Relaxed structures: P63/mmc Ru(10-10) on P6/mmm YSi2(10-10)

3 cells of Ru(10-10) on 2 of YSi2(10-10), with [0001] along [1-210]; the film is strained by −1.8% and −4.7% in the plane and +2.3% along its normal. The learned potential PET-MAD placed the film on the substrate, for up to three pairs of terminations. DFT then relaxed up to 6 Å on each side of the interface, with the rest of the substrate held and the rest of the film rigid, and the same atoms of each slab alone.

The interface (Ru30Si16Y8), relaxed in r2SCAN+rVV10:
54
Lattice="0 4.0667 0 -7.9507 0 0 0 0 38.4" pbc="T T F"
Si -5.963 4.065 6.957
Si -1.988 4.065 6.957
Y -3.975 2.034 8.042
Y 0.001 2.034 8.042
Si -5.961 4.065 9.235
Si -1.986 4.065 9.235
Si -5.962 2.03 10.436
Si -1.987 2.03 10.436
Y -3.976 4.066 11.637
Y -0.001 4.066 11.637
Si -5.963 2.033 12.752
Si -1.988 2.033 12.752
Si -5.963 0 13.926
Si -1.988 0 13.926
Y -3.976 2.046 15.016
Y 0 2.044 14.992
Si -5.992 0.035 16.237
Si -1.96 0.035 16.237
Si -5.95 2.072 17.488
Si -2.004 2.072 17.487
Y -3.975 0.043 18.424
Y -0.003 0.044 18.454
Si -5.958 2.084 19.927
Si -2.002 2.084 19.927
Ru -6.619 0.05 21.081
Ru -1.36 0.05 21.08
Ru -3.991 0.049 21.155
Ru -0.014 2.084 22.03
Ru -5.28 2.084 22.174
Ru -2.701 2.084 22.171
Ru -0.014 0.05 23.56
Ru -5.31 0.05 23.668
Ru -2.669 0.05 23.665
Ru -6.654 2.083 24.414
Ru -1.326 2.083 24.412
Ru -3.99 2.083 24.497
Ru -6.645 0.05 25.995
Ru -3.99 0.049 26.035
Ru -1.335 0.05 25.994
Ru -5.316 2.083 26.852
Ru -2.665 2.083 26.852
Ru -0.015 2.083 26.852
Ru -5.313 0.048 28.427
Ru -2.663 0.048 28.427
Ru -0.012 0.048 28.427
Ru -6.638 2.081 29.232
Ru -3.988 2.081 29.232
Ru -1.338 2.081 29.232
Ru -6.635 0.045 30.774
Ru -3.985 0.045 30.774
Ru -1.334 0.045 30.774
Ru -5.31 2.079 31.529
Ru -2.66 2.079 31.529
Ru -0.01 2.079 31.529

The strained slab of P63/mmc Ru(10-10) alone (Ru30), relaxed in r2SCAN+rVV10:
30
Lattice="0 4.0667 0 -7.9507 0 0 0 0 24" pbc="T T F"
Ru -6.646 0.034 6.834
Ru -3.996 0.034 6.834
Ru -1.346 0.034 6.834
Ru -5.321 2.067 7.622
Ru -2.671 2.067 7.622
Ru -0.021 2.067 7.622
Ru -5.321 0.034 9.156
Ru -2.671 0.034 9.156
Ru -0.021 0.034 9.156
Ru -6.646 2.067 9.998
Ru -3.996 2.067 9.998
Ru -1.346 2.067 9.998
Ru -6.646 0.034 11.553
Ru -3.996 0.034 11.553
Ru -1.346 0.034 11.553
Ru -5.322 2.067 12.406
Ru -2.672 2.067 12.406
Ru -0.021 2.067 12.406
Ru -5.319 0.033 13.981
Ru -2.669 0.033 13.981
Ru -0.018 0.033 13.981
Ru -6.644 2.066 14.786
Ru -3.994 2.066 14.786
Ru -1.344 2.066 14.786
Ru -6.641 0.03 16.328
Ru -3.991 0.03 16.328
Ru -1.341 0.03 16.328
Ru -5.316 2.063 17.082
Ru -2.666 2.063 17.082
Ru -0.016 2.063 17.082
